Relaxed crystal structures

Pb2PdF6 (Cmce), relaxed in r2SCAN+rVV10:
{"group": "Cmce", "cell": {"a": 16.674, "b": 5.882, "c": 5.87}, "sites": [["Pb", "8d", 0.3378, 0, 0], ["Pd", "4a", 0, 0, 0], ["F", "8e", 0.25, 0.2404, 0.25], ["F", "16g", 0.085, 0.1659, 0.8334]]}

Tl2TiF6 (P-3m1), relaxed in r2SCAN+rVV10:
{"group": "P-3m1", "cell": {"a": 5.873, "c": 4.695}, "sites": [["Tl", "2d", "1/3", "2/3", 0.6922], ["Ti", "1a", 0, 0, 0], ["F", "6i", 0.1528, 0.8472, 0.2235]]}

Hg2GeF6 (C2/m), relaxed in r2SCAN+rVV10:
{"group": "I2/m", "cell": {"a": 5.518, "b": 5.431, "c": 9.101, "beta": 97.42}, "sites": [["Hg", "4i", -0.0127, 0, 0.3604], ["Ge", "2a", 0, 0, 0], ["F", "4i", 0.3077, 0, 0.0845], ["F", "8j", 0.0639, 0.2308, 0.8643]]}

Hg2GeF6 (P-1), relaxed in r2SCAN+rVV10:
{"group": "P-1", "cell": {"a": 5.757, "b": 5.003, "c": 6.109, "alpha": 50.92, "beta": 84.53, "gamma": 86.19}, "sites": [["Hg", "2i", 0.6475, 0.8817, 0.683], ["Ge", "1a", 0, 0, 0], ["F", "2i", 0.2632, 0.7463, 0.0833], ["F", "2i", 0.975, -0.1387, 0.3531], ["F", "2i", 0.8207, 0.6481, 0.0971]]}

Tl2WF6 (I4/mmm), relaxed in r2SCAN+rVV10:
{"group": "I4/mmm", "cell": {"a": 5.831, "c": 9.087}, "sites": [["Tl", "4d", 0, 0.5, 0.25], ["W", "2a", 0, 0, 0], ["F", "4e", 0, 0, 0.2229], ["F", "8h", 0.2357, 0.2357, 0]]}
